Relaxed structures: In0.3125Al0.375Ga0.3125As/InP on InP(110)

Each layer is strained to the substrate's lattice, and an alloy is one quasirandom cell.

Bulk In0.3125Al0.375Ga0.3125As, strained in its (110) plane (6 Al, 16 As, 5 Ga and 5 In atoms), relaxed in r2SCAN+rVV10:
32
Lattice="8.3226 0 0 0 11.77 0 0 0 8.1088" pbc="T T T"
As 6.341 4.337 1.016
Al 0.002 5.883 1.046
In 4.164 5.868 1.05
As 2.076 10.359 1.017
Ga 4.164 11.76 1.042
Al 8.319 11.76 1.042
As 1.979 4.403 1.124
As 6.246 10.414 1.119
As 8.308 7.48 2.944
As 0.013 1.457 3.034
As 4.15 1.48 3.024
Al 2.065 2.86 3.022
Al 6.26 2.858 3.025
As 4.171 7.57 3.041
Al 2.065 8.895 3.025
Al 6.254 8.895 3.025
As 2.084 4.311 4.963
In 4.167 5.873 5.034
In 8.319 5.873 5.036
As 6.253 10.389 4.965
Ga 4.164 11.763 5.037
Ga 8.319 11.761 5.036
As 6.242 4.247 5.069
As 2.066 10.335 5.066
As 8.23 1.35 7.097
As 4.25 1.374 7.107
Ga 6.258 2.849 7.112
In 2.064 2.852 7.118
As 4.064 7.456 7.096
Ga 2.066 8.897 7.112
In 6.261 8.885 7.11
As 0.099 7.368 7.187

A superlattice of the two layers (12 Al, 32 As, 10 Ga, 42 In and 32 P atoms), relaxed in r2SCAN:
128
Lattice="8.3226 0 0 0 11.77 0 0 0 32.8629" pbc="T T T"
Al 0 0.056 1.003
Ga 4.161 0.055 1.017
In 4.16 5.926 1.008
Al 8.32 5.946 1.015
As 6.246 10.45 1.021
As 1.975 4.456 1.078
As 6.344 4.451 1.135
As 2.076 10.443 1.071
As 8.318 7.559 2.903
As 0.005 1.509 3.011
As 4.157 1.536 3.008
Al 2.063 2.913 2.985
As 4.167 7.643 2.993
Al 2.067 8.97 3.043
Al 6.256 8.971 2.971
Al 6.26 2.915 3.063
As 2.084 4.369 4.925
As 6.252 10.444 4.932
Ga 8.318 0.048 5.017
Ga 4.166 0.052 5.018
In 4.167 5.939 4.993
In 8.32 5.938 4.991
As 6.242 4.314 5.084
As 2.068 10.399 5.075
As 4.252 1.438 7.083
As 8.231 1.411 7.076
In 2.066 2.916 7.09
Ga 6.259 2.911 7.115
As 4.062 7.509 7.074
In 6.261 8.938 7.082
Ga 2.067 8.954 7.108
As 0.101 7.424 7.153
Ga 4.165 0.049 9.12
Al 8.319 0.046 9.125
As 6.344 4.403 9.119
Al 0.004 5.945 9.124
In 4.165 5.927 9.148
As 2.077 10.419 9.117
As 1.978 4.462 9.213
As 6.245 10.47 9.205
As 8.311 7.55 11.013
As 0.012 1.513 11.113
As 4.152 1.546 11.09
Al 2.063 2.919 11.113
Al 6.262 2.92 11.116
As 4.171 7.633 11.144
Al 2.067 8.959 11.124
Al 6.255 8.958 11.121
Ga 8.319 0.05 13.117
Ga 4.166 0.054 13.086
As 6.243 4.323 13.146
As 2.084 4.377 13.055
In 4.166 5.939 13.142
In 8.321 5.939 13.095
As 6.248 10.443 13.075
As 2.075 10.396 13.165
As 4.257 1.449 15.123
As 8.227 1.457 15.137
In 2.082 2.919 15.216
Ga 6.241 2.922 15.183
As 0.1 7.465 15.217
Ga 2.08 8.936 15.204
In 6.242 8.923 15.222
As 4.061 7.467 15.254
P 6.24 4.306 17.136
P 2.079 10.226 17.194
P 2.081 4.359 17.305
In 4.165 5.819 17.294
In 8.318 5.819 17.276
In 0.001 11.714 17.292
In 4.16 11.712 17.284
P 6.243 10.271 17.359
In 6.241 2.891 19.289
In 2.08 8.751 19.3
P 0.005 1.423 19.361
P 4.156 1.421 19.357
In 2.08 2.89 19.38
P 4.167 7.28 19.376
P 8.317 7.277 19.367
In 6.243 8.751 19.39
P 6.242 4.342 21.401
P 2.08 10.229 21.394
In 0.001 11.71 21.436
In 4.16 11.71 21.436
P 2.081 4.355 21.459
In 4.163 5.819 21.455
In 8.32 5.82 21.455
P 6.242 10.241 21.452
P 0.001 1.405 23.522
P 4.16 1.404 23.526
In 2.08 2.876 23.529
In 6.242 2.878 23.497
P 4.163 7.301 23.522
P 8.321 7.296 23.532
In 2.08 8.772 23.497
In 6.243 8.771 23.529
P 6.242 4.347 25.588
P 2.081 4.352 25.603
In 0 5.823 25.615
In 4.162 5.821 25.592
P 2.08 10.236 25.589
P 6.243 10.241 25.605
In 0 11.712 25.61
In 4.161 11.71 25.617
P 0 1.414 27.693
P 4.161 1.404 27.71
In 2.083 2.88 27.68
In 6.24 2.882 27.68
P -0.001 7.287 27.706
P 4.162 7.291 27.667
In 2.08 8.765 27.674
In 6.242 8.763 27.675
In 4.161 5.82 29.743
P 6.247 10.243 29.743
P 2.082 4.343 29.762
P 6.24 4.338 29.777
In -0.001 5.818 29.794
P 2.075 10.238 29.755
In 0 11.712 29.775
In 4.16 11.711 29.808
In 2.066 2.872 31.839
P 4.161 7.345 31.776
In 6.258 8.791 31.827
P 0.001 1.368 31.897
P 4.159 1.397 31.923
In 6.255 2.873 31.87
P 8.32 7.262 31.908
In 2.063 8.793 31.854
